Relaxed point defects in CdGa4Sb4S (R3m)

Each is one defect in a periodic cell, named by the atoms that it adds and removes. Nearby atoms may have rearranged, and its site needn't be the most stable one. Unless it was free, the lattice is the bulk crystal's, which may come from another functional.

One interstitial H atom (Cd7Ga28HS7Sb28, charge +1), loosely relaxed in r2SCAN:
71
Lattice="-10.7727 3.7318 0 -2.1545 11.1953 0 -2.1545 -1.2439 -17.5391" pbc="T T T"
Cd -10.774 6.235 -16.992
S -6.46 1.27 -16.644
S -12.956 4.983 -16.621
S -8.591 4.98 -16.624
S -4.318 5.004 -16.636
S -6.457 8.741 -16.636
S -10.768 8.762 -16.619
S -12.924 12.45 -16.639
Ga -6.466 1.253 -14.322
Ga -12.947 4.97 -14.281
Ga -8.602 4.972 -14.283
Ga -4.308 4.984 -14.311
Ga -10.772 8.732 -14.279
Ga -6.465 8.711 -14.313
Ga -12.931 12.444 -14.315
Sb -4.325 0.012 -13.433
Sb -10.771 3.75 -13.446
Sb -6.449 3.745 -13.432
Sb -12.927 7.485 -13.439
Sb -8.615 7.484 -13.435
Sb -4.31 7.486 -13.449
Sb -10.772 11.232 -13.439
Ga -10.765 3.742 -10.785
Ga -6.46 3.741 -10.769
Ga -12.924 7.476 -10.774
Ga -8.616 7.472 -10.771
Ga -4.311 7.477 -10.79
Ga -10.772 11.206 -10.778
Ga -6.462 11.206 -10.771
Sb -8.614 2.51 -9.901
Sb -4.302 2.513 -9.895
Sb -10.769 6.242 -9.901
Sb -6.458 6.245 -9.9
Sb -12.93 9.983 -9.91
Sb -8.616 9.977 -9.901
Sb -4.299 9.979 -9.909
Ga -12.943 9.986 -7.258
Ga -4.289 9.978 -7.254
Ga -8.618 2.49 -7.246
Ga -4.305 2.505 -7.239
Ga -10.775 6.233 -7.243
Ga -6.456 6.234 -7.243
Ga -8.616 9.98 -7.246
Sb -2.152 1.276 -6.36
Sb -8.615 4.996 -6.383
Sb -4.304 5.007 -6.361
Sb -6.447 8.749 -6.398
Sb -10.786 8.751 -6.404
Sb -8.613 12.475 -6.359
Sb -12.924 12.474 -6.348
Ga -10.876 8.784 -3.76
Ga -6.365 8.782 -3.752
Ga -2.159 1.259 -3.706
Ga -8.619 4.882 -3.73
Ga -4.309 4.989 -3.708
Ga -12.934 12.45 -3.687
Ga -8.621 12.456 -3.708
Sb -8.62 7.51 -3.198
Sb -10.791 3.757 -2.792
Sb -6.444 3.755 -2.793
Sb -2.166 3.755 -2.797
Sb -4.301 7.478 -2.789
Sb -10.77 11.243 -2.797
Sb -6.47 11.244 -2.796
H -8.642 7.583 -1.427
Cd -10.754 3.723 -0.012
Cd -6.472 3.715 -0.014
Cd -2.177 3.783 -0.016
Cd -4.296 7.518 -0.011
Cd -10.802 11.207 -0.017
Cd -6.432 11.226 -0.016

One interstitial H atom (Cd7Ga28HS7Sb28, charge -1), loosely relaxed in r2SCAN:
71
Lattice="-10.7727 3.7318 0 -2.1545 11.1953 0 -2.1545 -1.2439 -17.5391" pbc="T T T"
Cd -8.58 2.534 -17.53
Cd -4.252 2.483 -17.525
Cd -10.792 6.186 -17.533
Cd -12.934 9.935 -17.53
Cd -8.591 9.933 -17.267
S -6.234 8.575 -16.79
S -6.433 1.382 -16.624
S -12.906 4.921 -16.611
S -4.258 4.931 -16.592
S -8.611 4.999 -16.616
S -10.875 8.624 -16.618
S -12.83 12.414 -16.613
H -8.27 9.767 -15.318
Ga -6.926 8.961 -14.611
Ga -6.453 1.272 -14.306
Ga -8.62 4.939 -14.291
Ga -12.897 4.966 -14.286
Ga -4.313 5.041 -14.261
Ga -10.809 8.662 -14.299
Ga -12.991 12.353 -14.28
Sb -4.512 7.574 -13.54
Sb -10.766 11.187 -13.461
Sb -4.296 0.059 -13.413
Sb -10.761 3.689 -13.432
Sb -6.456 3.76 -13.416
Sb -8.674 7.421 -13.414
Sb -12.963 7.47 -13.412
Ga -4.301 7.447 -10.891
Ga -10.76 3.707 -10.765
Ga -6.458 3.732 -10.758
Ga -12.915 7.446 -10.76
Ga -8.603 7.438 -10.756
Ga -10.753 11.177 -10.803
Ga -6.442 11.179 -10.76
Sb -8.598 2.478 -9.871
Sb -4.298 2.487 -9.864
Sb -10.763 6.208 -9.861
Sb -6.428 6.239 -9.873
Sb -8.603 9.95 -9.88
Sb -4.294 9.926 -9.881
Sb -12.924 9.966 -9.913
Ga -8.592 2.466 -7.204
Ga -4.3 2.469 -7.204
Ga -10.774 6.194 -7.193
Ga -6.434 6.233 -7.211
Ga -12.916 9.945 -7.244
Ga -8.603 9.941 -7.217
Ga -4.296 9.938 -7.218
Sb -8.59 4.982 -6.352
Sb -2.156 1.235 -6.288
Sb -4.286 4.976 -6.331
Sb -10.764 8.711 -6.337
Sb -6.449 8.731 -6.291
Sb -12.912 12.441 -6.329
Sb -8.596 12.432 -6.288
Ga -8.59 4.967 -3.699
Ga -4.293 4.954 -3.67
Ga -10.762 8.695 -3.669
Ga -12.918 12.426 -3.665
Ga -2.167 1.205 -3.605
Ga -6.45 8.73 -3.608
Ga -8.576 12.409 -3.613
Sb -10.731 3.741 -2.791
Sb -6.45 3.738 -2.775
Sb -2.134 3.732 -2.771
Sb -4.294 7.449 -2.78
Sb -8.608 7.46 -2.779
Sb -10.764 11.198 -2.774
Sb -6.453 11.199 -2.602
Cd -10.622 3.683 -0.013
Cd -4.23 7.353 -0.003

Te in place of one Sb atom (Cd7Ga28S7Sb27Te, charge -1), loosely relaxed in r2SCAN:
70
Lattice="-10.7727 3.7318 0 -2.1545 11.1953 0 -2.1545 -1.2439 -17.5391" pbc="T T T"
Cd -8.496 2.435 -17.535
Cd -10.665 6.33 -17.505
Cd -12.966 9.961 -17.517
Cd -12.77 2.587 -17.32
S -6.354 1.237 -16.642
S -8.656 4.877 -16.602
S -4.345 5.003 -16.634
S -12.82 5.188 -16.623
S -10.859 8.76 -16.568
S -12.723 12.399 -16.618
S -7.424 8.156 -16.299
Ga -5.611 9.197 -15.356
Ga -6.364 1.267 -14.314
Ga -8.622 4.947 -14.283
Ga -12.921 5.035 -14.303
Ga -4.262 5.05 -14.307
Ga -10.75 8.721 -14.254
Ga -12.852 12.382 -14.295
Sb -4.351 7.564 -13.558
Sb -6.408 11.121 -13.556
Sb -10.775 3.733 -13.448
Sb -6.407 3.779 -13.437
Sb -12.903 7.51 -13.397
Te -8.54 7.49 -13.383
Sb -10.669 11.229 -13.409
Ga -4.346 7.467 -10.877
Ga -6.466 11.146 -10.879
Ga -10.802 3.698 -10.796
Ga -6.473 3.723 -10.772
Ga -10.764 11.187 -10.759
Ga -2.191 3.727 -10.749
Ga -8.721 7.394 -10.738
Sb -8.634 2.503 -9.882
Sb -4.331 2.451 -9.907
Sb -6.489 6.235 -9.905
Sb -8.614 9.929 -9.903
Sb -4.331 9.941 -9.894
Sb -12.955 9.98 -9.909
Sb -10.846 6.179 -9.836
Ga -4.312 2.45 -7.238
Ga -8.631 2.488 -7.22
Ga -10.791 6.191 -7.182
Ga -6.477 6.209 -7.236
Ga -8.617 9.933 -7.241
Ga -4.313 9.941 -7.229
Ga -12.935 9.96 -7.239
Sb -4.312 4.97 -6.377
Sb -2.162 1.234 -6.287
Sb -8.621 4.982 -6.3
Sb -10.777 8.716 -6.346
Sb -6.464 8.711 -6.339
Sb -8.632 12.438 -6.345
Sb -12.933 12.46 -6.307
Ga -4.298 4.967 -3.715
Ga -10.752 8.708 -3.676
Ga -6.451 8.704 -3.675
Ga -8.615 12.434 -3.68
Ga -2.12 1.224 -3.609
Ga -8.619 4.967 -3.615
Ga -12.908 12.466 -3.628
Sb -6.434 3.743 -2.78
Sb -2.14 3.755 -2.794
Sb -8.593 7.491 -2.758
Sb -4.293 7.463 -2.802
Sb -10.761 11.206 -2.765
Sb -6.463 11.211 -2.784
Sb -10.744 3.75 -2.626
Cd -2.076 3.778 -0.008
Cd -4.377 7.402 -0.033
Cd -6.534 11.198 -0.015

Te in place of one Sb atom (Cd16Ga64S16Sb63Te, charge +1), relaxed in r2SCAN:
160
Lattice="-17.2363 0 0 -8.6181 -14.927 0 -8.6181 4.9757 17.5391" pbc="T T T"
Cd -21.53 -14.915 0.014
Cd -17.236 -14.923 0.002
Cd -12.942 -14.915 0.014
Cd -23.684 -11.184 0.016
Cd -19.385 -11.19 0.002
Cd -15.087 -11.19 0.002
Cd -10.789 -11.186 0.016
Cd -21.544 -7.462 0.004
Cd -17.235 -7.468 0.002
Cd -12.927 -7.463 0.004
Cd -8.618 -7.457 0.006
Cd -19.388 -3.748 0.015
Cd -15.082 -3.748 0.016
Cd -10.769 -3.731 0.005
Cd -6.466 -3.731 0.005
Cd -17.236 0.002 0.108
S -21.541 -12.435 0.916
S -17.237 -12.439 0.915
S -12.932 -12.435 0.916
S -8.618 -12.442 0.894
S -19.392 -8.705 0.914
S -15.08 -8.705 0.914
S -10.772 -8.704 0.915
S -6.464 -8.703 0.915
S -17.235 -4.979 0.916
S -12.925 -4.975 0.915
S -8.617 -4.973 0.92
S -4.31 -4.974 0.915
S -15.085 -1.24 0.893
S -10.771 -1.243 0.915
S -6.465 -1.243 0.914
S -2.151 -1.24 0.894
Ga -25.857 -12.444 3.227
Ga -21.544 -12.44 3.237
Ga -17.239 -12.442 3.234
Ga -12.928 -12.439 3.237
Ga -23.7 -8.704 3.235
Ga -19.394 -8.707 3.232
Ga -15.082 -8.706 3.233
Ga -10.775 -8.705 3.235
Ga -21.548 -4.978 3.235
Ga -17.235 -4.978 3.237
Ga -12.927 -4.979 3.235
Ga -8.617 -4.976 3.24
Ga -19.388 -1.24 3.227
Ga -15.087 -1.241 3.227
Ga -10.772 -1.243 3.235
Ga -6.467 -1.243 3.234
Sb -23.702 -13.683 4.106
Sb -19.391 -13.686 4.113
Sb -15.082 -13.684 4.11
Sb -10.772 -13.684 4.107
Sb -21.547 -9.952 4.11
Sb -17.237 -9.952 4.105
Sb -12.928 -9.952 4.11
Sb -8.619 -9.954 4.101
Sb -19.391 -6.22 4.109
Sb -15.08 -6.221 4.112
Sb -10.772 -6.22 4.115
Sb -6.463 -6.22 4.117
Sb -17.238 -2.487 4.105
Sb -12.931 -2.488 4.102
Sb -8.618 -2.488 4.115
Sb -4.308 -2.486 4.102
Ga -25.854 -9.951 6.762
Ga -21.55 -9.951 6.768
Ga -17.237 -9.951 6.763
Ga -12.927 -9.95 6.768
Ga -23.7 -6.219 6.778
Ga -19.395 -6.215 6.766
Ga -15.08 -6.217 6.77
Ga -10.773 -6.218 6.775
Ga -21.547 -2.489 6.762
Ga -17.24 -2.488 6.766
Ga -12.928 -2.488 6.763
Ga -8.62 -2.488 6.775
Ga -19.392 1.245 6.768
Ga -15.082 1.246 6.766
Ga -10.774 1.242 6.77
Ga -6.465 1.243 6.768
Sb -17.238 -7.462 7.649
Sb -28.007 -11.194 7.655
Sb -23.702 -11.195 7.657
Sb -19.392 -11.195 7.651
Sb -15.082 -11.195 7.651
Sb -25.854 -7.465 7.66
Sb -21.543 -7.465 7.662
Sb -12.928 -7.465 7.663
Sb -23.7 -3.731 7.66
Sb -19.394 -3.73 7.655
Sb -15.082 -3.73 7.655
Sb -10.775 -3.731 7.659
Sb -21.546 -0.002 7.654
Sb -17.236 0 7.653
Sb -12.929 -0.002 7.655
Sb -8.618 0 7.662
Ga -28.004 -11.193 10.315
Ga -23.703 -11.192 10.317
Ga -19.401 -11.201 10.308
Ga -15.067 -11.2 10.308
Ga -25.853 -7.46 10.319
Ga -21.551 -7.458 10.323
Ga -12.921 -7.458 10.324
Ga -17.236 -7.446 10.306
Ga -23.702 -3.731 10.319
Ga -19.395 -3.726 10.315
Ga -15.08 -3.726 10.315
Ga -10.773 -3.73 10.319
Ga -21.544 -0.002 10.315
Ga -17.236 0.001 10.315
Ga -12.928 -0.003 10.315
Ga -8.617 -0.003 10.323
Sb -28.006 -8.707 11.209
Sb -23.699 -8.706 11.211
Sb -19.379 -8.712 11.188
Sb -15.091 -8.711 11.189
Sb -25.855 -4.974 11.207
Sb -21.546 -4.973 11.209
Sb -17.237 -4.967 11.202
Sb -12.927 -4.973 11.209
Sb -23.697 -1.244 11.208
Sb -19.39 -1.242 11.207
Sb -15.081 -1.242 11.207
Sb -10.772 -1.243 11.21
Sb -21.538 2.485 11.202
Sb -17.234 2.488 11.207
Sb -12.93 2.485 11.202
Sb -8.615 2.5 11.19
Ga -19.473 -8.65 13.833
Ga -14.996 -8.651 13.833
Ga -8.612 2.387 13.835
Ga -28.007 -8.697 13.864
Ga -23.703 -8.698 13.866
Ga -25.859 -4.971 13.863
Ga -21.555 -4.969 13.865
Ga -17.241 -4.956 13.856
Ga -12.926 -4.97 13.865
Ga -23.702 -1.247 13.864
Ga -19.391 -1.24 13.864
Ga -15.081 -1.239 13.865
Ga -10.772 -1.246 13.865
Ga -21.53 2.487 13.855
Ga -17.234 2.495 13.864
Ga -12.936 2.489 13.855
Sb -30.154 -9.965 14.772
Sb -21.551 -9.962 14.773
Te -17.237 -9.953 14.757
Sb -25.853 -9.948 14.758
Sb -28.011 -6.215 14.758
Sb -23.703 -6.215 14.758
Sb -19.383 -6.197 14.775
Sb -15.095 -6.198 14.775
Sb -25.854 -2.485 14.758
Sb -21.542 -2.482 14.761
Sb -17.235 -2.478 14.762
Sb -12.93 -2.483 14.761
Sb -23.673 1.245 14.774
Sb -19.383 1.245 14.761
Sb -15.082 1.247 14.76
Sb -10.789 1.248 14.773

Zn in place of one Ga atom (Cd7Ga27S7Sb28Zn, charge +1), loosely relaxed in r2SCAN:
70
Lattice="-10.7727 3.7318 0 -2.1545 11.1953 0 -2.1545 -1.2439 -17.5391" pbc="T T T"
S -6.378 1.11 -16.62
S -4.224 4.825 -16.575
S -12.826 5.044 -16.618
S -12.892 12.416 -16.599
S -7.225 7.942 -16.482
S -10.928 8.842 -16.528
S -8.421 5.941 -16.444
Ga -6.458 1.243 -14.277
Ga -12.947 4.961 -14.282
Zn -6.592 8.573 -14.319
Ga -4.295 4.99 -14.23
Ga -8.588 5.195 -14.187
Ga -10.807 8.716 -14.194
Ga -12.927 12.446 -14.241
Sb -10.736 3.795 -13.491
Sb -6.489 3.771 -13.465
Sb -4.363 7.511 -13.492
Sb -6.479 11.103 -13.549
Sb -12.948 7.447 -13.391
Sb -10.771 11.231 -13.393
Sb -8.681 7.587 -13.157
Ga -6.468 11.151 -10.873
Ga -10.756 3.742 -10.803
Ga -6.474 3.729 -10.793
Ga -4.309 7.453 -10.833
Ga -12.942 7.446 -10.74
Ga -10.774 11.198 -10.741
Ga -8.67 7.47 -10.561
Sb -8.619 2.512 -9.892
Sb -4.329 2.452 -9.935
Sb -6.454 6.226 -9.883
Sb -12.935 9.958 -9.897
Sb -4.308 9.957 -9.943
Sb -10.819 6.2 -9.81
Sb -8.609 9.999 -9.837
Ga -4.312 2.447 -7.269
Ga -4.3 9.946 -7.274
Ga -8.602 2.501 -7.235
Ga -10.788 6.198 -7.167
Ga -6.439 6.208 -7.235
Ga -12.918 9.948 -7.243
Ga -8.611 9.965 -7.197
Sb -4.291 4.947 -6.394
Sb -6.449 8.718 -6.372
Sb -12.911 12.46 -6.394
Sb -2.172 1.229 -6.334
Sb -8.6 4.997 -6.341
Sb -10.766 8.719 -6.347
Sb -8.616 12.458 -6.332
Ga -4.26 4.936 -3.752
Ga -12.891 12.409 -3.752
Ga -2.184 1.249 -3.677
Ga -8.633 4.988 -3.688
Ga -10.75 8.712 -3.698
Ga -6.474 8.721 -3.721
Ga -8.611 12.438 -3.68
Sb -4.292 7.454 -2.954
Sb -10.79 3.717 -2.848
Sb -2.124 3.742 -2.801
Sb -6.447 3.774 -2.844
Sb -8.602 7.487 -2.783
Sb -10.765 11.211 -2.797
Sb -6.467 11.199 -2.774
Cd -3.939 7.179 -0.293
Cd -6.368 3.198 -0.167
Cd -10.27 4.024 -0.182
Cd -2.115 3.622 -0.035
Cd -8.673 7.731 -0.015
Cd -6.608 11.066 -0.005
Cd -10.879 11.194 -0.029

Zn in place of one Ga atom (Cd16Ga63S16Sb64Zn, charge -1), relaxed in r2SCAN:
160
Lattice="-17.2363 0 0 -8.6181 -14.927 0 -8.6181 4.9757 17.5391" pbc="T T T"
Cd -19.391 -11.196 0.006
Cd -15.082 -11.195 0.005
Cd -10.774 -11.182 0.012
Cd -6.465 -11.183 0.011
Cd -17.238 -7.463 0.007
Cd -12.92 -7.457 0.014
Cd -4.32 -7.459 0.014
Cd -8.621 -7.434 0.011
Cd -15.074 -3.734 0.011
Cd -10.753 -3.743 0.012
Cd -6.484 -3.743 0.013
Cd -2.163 -3.737 0.009
Cd -17.236 0.002 0.015
Cd -12.917 -0.004 0.011
Cd -8.616 -0.012 0.014
Cd -4.317 -0.005 0.011
S -8.619 -4.974 0.844
S -21.547 -12.439 0.92
S -17.236 -12.443 0.918
S -12.927 -12.439 0.92
S -8.62 -12.436 0.923
S -19.394 -8.708 0.918
S -15.082 -8.706 0.918
S -10.774 -8.705 0.927
S -6.469 -8.705 0.927
S -17.236 -4.975 0.92
S -12.927 -4.974 0.928
S -4.309 -4.976 0.927
S -15.08 -1.244 0.922
S -10.772 -1.245 0.928
S -6.462 -1.246 0.929
S -2.156 -1.245 0.922
Ga -25.855 -12.429 3.246
Ga -21.538 -12.438 3.243
Ga -17.238 -12.445 3.241
Ga -12.932 -12.44 3.243
Ga -19.393 -8.711 3.241
Ga -15.086 -8.709 3.241
Ga -17.234 -4.984 3.242
Zn -8.613 -4.982 3.157
Ga -19.398 -1.25 3.245
Ga -15.068 -1.252 3.246
Ga -23.69 -8.677 3.256
Ga -10.794 -8.678 3.256
Ga -21.56 -5.006 3.255
Ga -12.906 -5.007 3.256
Ga -10.733 -1.253 3.256
Ga -6.494 -1.253 3.258
Sb -23.698 -13.685 4.111
Sb -19.391 -13.687 4.116
Sb -15.08 -13.686 4.116
Sb -10.772 -13.685 4.114
Sb -21.546 -9.955 4.114
Sb -17.238 -9.957 4.117
Sb -12.933 -9.958 4.117
Sb -8.623 -9.936 4.103
Sb -19.385 -6.224 4.118
Sb -15.083 -6.223 4.118
Sb -10.728 -6.198 4.092
Sb -6.5 -6.197 4.094
Sb -17.233 -2.491 4.112
Sb -12.909 -2.5 4.106
Sb -8.613 -2.544 4.094
Sb -4.317 -2.499 4.106
Ga -23.691 -6.225 6.734
Ga -10.785 -6.226 6.733
Ga -8.618 -2.479 6.734
Ga -21.546 -9.952 6.772
Ga -17.236 -9.954 6.774
Ga -12.932 -9.953 6.774
Ga -25.857 -9.944 6.76
Ga -19.391 -6.225 6.776
Ga -15.08 -6.222 6.777
Ga -21.549 -2.494 6.763
Ga -17.237 -2.491 6.772
Ga -12.919 -2.493 6.763
Ga -19.393 1.244 6.774
Ga -15.08 1.247 6.77
Ga -10.77 1.243 6.774
Ga -6.466 1.242 6.773
Sb -25.856 -7.454 7.645
Sb -23.707 -3.738 7.649
Sb -10.762 -3.74 7.648
Sb -28.007 -11.195 7.662
Sb -23.705 -11.193 7.66
Sb -19.391 -11.197 7.663
Sb -15.083 -11.199 7.664
Sb -21.547 -7.465 7.666
Sb -17.234 -7.467 7.665
Sb -12.926 -7.467 7.668
Sb -19.391 -3.734 7.662
Sb -15.078 -3.731 7.662
Sb -21.545 -0.006 7.662
Sb -17.235 -0.001 7.661
Sb -12.927 -0.005 7.66
Sb -8.617 -0.005 7.667
Ga -28.009 -11.196 10.322
Ga -23.701 -11.193 10.32
Ga -19.391 -11.195 10.323
Ga -15.084 -11.194 10.323
Ga -25.855 -7.463 10.304
Ga -21.545 -7.464 10.323
Ga -17.236 -7.464 10.324
Ga -12.929 -7.464 10.325
Ga -23.7 -3.732 10.306
Ga -19.392 -3.731 10.321
Ga -15.081 -3.731 10.322
Ga -10.773 -3.732 10.307
Ga -21.545 -0.001 10.322
Ga -17.237 0.001 10.321
Ga -12.927 0.001 10.321
Ga -8.619 0.001 10.324
Sb -28.005 -8.707 11.211
Sb -23.702 -8.706 11.211
Sb -19.389 -8.708 11.216
Sb -15.082 -8.708 11.217
Sb -25.854 -4.977 11.205
Sb -21.546 -4.975 11.212
Sb -17.236 -4.976 11.209
Sb -12.924 -4.975 11.213
Sb -23.699 -1.247 11.212
Sb -19.389 -1.244 11.212
Sb -15.081 -1.244 11.212
Sb -10.773 -1.247 11.212
Sb -21.546 2.488 11.209
Sb -17.235 2.487 11.212
Sb -12.927 2.489 11.209
Sb -8.618 2.488 11.216
Ga -28.006 -8.707 13.872
Ga -23.704 -8.707 13.871
Ga -19.392 -8.704 13.876
Ga -15.082 -8.705 13.876
Ga -25.856 -4.973 13.865
Ga -21.547 -4.968 13.871
Ga -17.238 -4.97 13.867
Ga -12.927 -4.969 13.872
Ga -23.7 -1.244 13.872
Ga -19.389 -1.239 13.872
Ga -15.086 -1.239 13.873
Ga -10.776 -1.244 13.871
Ga -21.546 2.49 13.867
Ga -17.237 2.488 13.872
Ga -12.931 2.491 13.866
Ga -8.619 2.492 13.875
Sb -30.162 -9.95 14.765
Sb -25.854 -9.952 14.768
Sb -21.546 -9.949 14.765
Sb -17.236 -9.948 14.771
Sb -28.007 -6.218 14.763
Sb -23.7 -6.218 14.762
Sb -19.39 -6.215 14.765
Sb -15.082 -6.216 14.765
Sb -25.855 -2.488 14.764
Sb -21.544 -2.483 14.768
Sb -17.236 -2.491 14.763
Sb -12.929 -2.485 14.768
Sb -23.699 1.245 14.764
Sb -19.396 1.249 14.763
Sb -15.077 1.249 14.764
Sb -10.774 1.246 14.762

Cu in place of one Cd atom (Cd15CuGa64S16Sb64, charge -1), relaxed in r2SCAN:
160
Lattice="-17.2363 0 0 -8.6181 -14.927 0 -8.6181 4.9757 17.5391" pbc="T T T"
Cd -10.71 -11.264 0.008
Cd -6.532 -11.261 0.006
Cd -15.105 -3.637 0.009
Cd -2.126 -3.639 0.006
Cd -13.021 -0.017 0.007
Cd -4.219 -0.023 0.006
Cu -17.241 0.006 0.146
S -8.62 -12.628 0.855
S -21.558 -12.442 0.908
S -17.239 -12.438 0.908
S -12.919 -12.445 0.908
S -19.391 -8.705 0.907
S -15.082 -8.706 0.907
S -10.77 -8.734 0.898
S -6.468 -8.731 0.897
S -17.235 -4.961 0.907
S -12.947 -4.959 0.898
S -8.619 -4.975 0.907
S -4.288 -4.959 0.898
S -10.798 -1.232 0.896
S -6.442 -1.234 0.898
S -15.245 -1.147 0.853
S -1.992 -1.148 0.851
Ga -19.369 -1.234 3.148
Ga -15.106 -1.232 3.149
Ga -25.856 -12.47 3.152
Ga -21.556 -12.445 3.224
Ga -17.24 -12.444 3.228
Ga -12.92 -12.448 3.225
Ga -23.709 -8.712 3.214
Ga -19.396 -8.705 3.226
Ga -15.08 -8.704 3.226
Ga -10.77 -8.715 3.215
Ga -21.547 -4.97 3.215
Ga -17.237 -4.965 3.223
Ga -12.93 -4.971 3.216
Ga -8.619 -4.977 3.227
Ga -10.782 -1.247 3.213
Ga -6.46 -1.249 3.215
Sb -23.709 -13.691 4.091
Sb -19.396 -13.688 4.102
Sb -15.083 -13.688 4.102
Sb -10.764 -13.694 4.091
Sb -21.551 -9.953 4.1
Sb -17.237 -9.952 4.102
Sb -12.927 -9.956 4.101
Sb -8.619 -9.98 4.076
Sb -19.392 -6.216 4.101
Sb -15.083 -6.216 4.102
Sb -10.778 -6.225 4.095
Sb -6.46 -6.224 4.096
Sb -17.238 -2.477 4.092
Sb -12.949 -2.477 4.075
Sb -8.622 -2.484 4.096
Sb -4.289 -2.477 4.076
Ga -25.856 -9.958 6.742
Ga -21.542 -2.484 6.742
Ga -17.241 -2.488 6.749
Ga -12.938 -2.482 6.741
Ga -19.394 1.244 6.748
Ga -15.084 1.247 6.748
Ga -21.546 -9.952 6.761
Ga -17.238 -9.952 6.763
Ga -12.932 -9.953 6.761
Ga -23.696 -6.22 6.758
Ga -19.39 -6.219 6.76
Ga -15.083 -6.221 6.762
Ga -10.776 -6.219 6.757
Ga -8.623 -2.483 6.758
Ga -10.774 1.247 6.762
Ga -6.466 1.248 6.761
Sb -25.853 -7.469 7.643
Sb -23.699 -3.729 7.643
Sb -15.086 -3.73 7.649
Sb -10.781 -3.727 7.643
Sb -17.238 0 7.647
Sb -12.931 0.001 7.65
Sb -28.009 -11.197 7.65
Sb -23.702 -11.196 7.652
Sb -19.392 -11.195 7.661
Sb -15.084 -11.195 7.662
Sb -21.541 -7.466 7.662
Sb -17.237 -7.465 7.66
Sb -12.929 -7.467 7.662
Sb -19.393 -3.73 7.651
Sb -21.546 0 7.65
Sb -8.619 0.004 7.663
Ga -28.013 -11.196 10.315
Ga -23.698 -11.194 10.317
Ga -19.382 -11.189 10.326
Ga -15.092 -11.187 10.326
Ga -25.853 -7.465 10.311
Ga -21.526 -7.472 10.332
Ga -17.235 -7.473 10.325
Ga -12.944 -7.471 10.332
Ga -23.697 -3.727 10.31
Ga -19.39 -3.733 10.317
Ga -15.085 -3.734 10.315
Ga -10.778 -3.727 10.31
Ga -21.546 0.005 10.316
Ga -17.238 -0.001 10.309
Ga -12.927 0.004 10.315
Ga -8.618 0.022 10.334
Sb -28.01 -8.706 11.207
Sb -23.695 -8.706 11.207
Sb -19.375 -8.715 11.247
Sb -15.093 -8.713 11.249
Sb -25.854 -4.974 11.195
Sb -21.544 -4.977 11.207
Sb -17.237 -4.981 11.207
Sb -12.928 -4.977 11.207
Sb -23.7 -1.241 11.208
Sb -19.392 -1.244 11.204
Sb -15.08 -1.244 11.203
Sb -10.77 -1.241 11.207
Sb -21.55 2.492 11.207
Sb -17.236 2.487 11.202
Sb -12.923 2.49 11.207
Sb -8.618 2.505 11.249
Ga -19.304 -8.758 13.926
Ga -15.166 -8.755 13.928
Ga -28.019 -8.713 13.87
Ga -23.685 -8.714 13.87
Ga -25.854 -4.972 13.861
Ga -21.531 -4.979 13.87
Ga -17.238 -4.987 13.872
Ga -12.939 -4.979 13.87
Ga -23.698 -1.224 13.872
Ga -19.39 -1.243 13.866
Ga -15.082 -1.244 13.866
Ga -10.772 -1.227 13.87
Ga -21.556 2.498 13.872
Ga -17.236 2.49 13.865
Ga -12.919 2.495 13.871
Ga -8.619 2.591 13.928
Sb -30.18 -9.942 14.762
Sb -25.851 -9.948 14.753
Sb -21.524 -9.946 14.76
Sb -28.008 -6.219 14.75
Sb -23.696 -6.219 14.75
Sb -19.386 -6.239 14.761
Sb -15.085 -6.237 14.759
Sb -25.851 -2.483 14.751
Sb -21.546 -2.487 14.753
Sb -17.236 -2.492 14.752
Sb -12.923 -2.487 14.753
Sb -19.393 1.247 14.751
Sb -15.078 1.246 14.751
Sb -23.712 1.262 14.764
Sb -10.759 1.26 14.76
Sb -17.234 -9.949 15.066
Cd -28.023 -6.223 17.535
Cd -23.69 -6.225 17.535
Cd -25.853 -2.471 17.535
Cd -21.539 -2.483 17.535
Cd -17.238 -2.496 17.535
Cd -12.933 -2.483 17.535
Cd -15.073 1.248 17.535
Cd -19.399 1.251 17.533
Cd -17.237 4.972 17.535

Sn in place of one Sb atom (Cd7Ga28S7Sb27Sn, charge +1), loosely relaxed in r2SCAN:
70
Lattice="-10.7727 3.7318 0 -2.1545 11.1953 0 -2.1545 -1.2439 -17.5391" pbc="T T T"
Cd -6.437 6.427 -17.484
Cd -10.818 6.478 -17.477
S -6.336 8.902 -16.685
S -10.863 8.951 -16.687
S -6.398 1.245 -16.612
S -4.383 5.014 -16.629
S -12.887 5.104 -16.63
S -12.961 12.481 -16.626
S -8.627 6 -15.914
Ga -10.819 8.802 -14.374
Ga -6.393 8.776 -14.372
Ga -6.448 1.203 -14.289
Ga -4.308 5.027 -14.318
Ga -12.941 5.082 -14.322
Ga -12.918 12.444 -14.304
Ga -8.616 4.709 -14.027
Sn -8.609 7.594 -13.718
Sb -4.258 0.04 -13.438
Sb -10.892 3.722 -13.367
Sb -6.357 3.681 -13.36
Sb -4.297 7.508 -13.438
Sb -12.929 7.551 -13.442
Sb -10.783 11.251 -13.419
Ga -8.621 7.221 -10.905
Ga -12.937 7.409 -10.779
Ga -4.301 7.395 -10.778
Ga -10.778 11.127 -10.765
Ga -6.452 11.123 -10.782
Ga -10.813 3.626 -10.705
Ga -6.438 3.622 -10.699
Sb -8.614 9.812 -10.027
Sb -8.625 2.424 -9.855
Sb -4.281 2.41 -9.851
Sb -10.792 6.143 -9.901
Sb -6.441 6.139 -9.904
Sb -12.926 9.901 -9.872
Sb -4.34 9.869 -9.844
Ga -8.625 9.83 -7.316
Ga -8.634 2.433 -7.19
Ga -4.3 2.43 -7.196
Ga -10.769 6.168 -7.226
Ga -6.462 6.167 -7.233
Ga -12.929 9.893 -7.207
Ga -4.331 9.889 -7.191
Sb -8.621 12.351 -6.419
Sb -2.145 1.202 -6.338
Sb -8.611 4.95 -6.338
Sb -4.311 4.94 -6.329
Sb -10.769 8.663 -6.338
Sb -6.481 8.656 -6.335
Sb -12.95 12.395 -6.325
Ga -8.626 12.35 -3.756
Ga -2.153 1.202 -3.683
Ga -8.637 4.955 -3.675
Ga -4.284 4.951 -3.665
Ga -10.745 8.665 -3.665
Ga -6.48 8.666 -3.673
Ga -2.189 8.661 -3.666
Sb -6.461 3.685 -2.899
Sb -10.769 3.714 -2.807
Sb -2.137 3.707 -2.806
Sb -10.791 11.182 -2.818
Sb -6.469 11.174 -2.81
Sb -8.598 7.441 -2.72
Sb -4.341 7.445 -2.732
Cd -6.44 3.14 -0.22
Cd -10.689 3.909 -0.058
Cd -10.918 11.257 -0.053
Cd -2.139 3.788 -0.035
Cd -6.412 11.21 -0.031
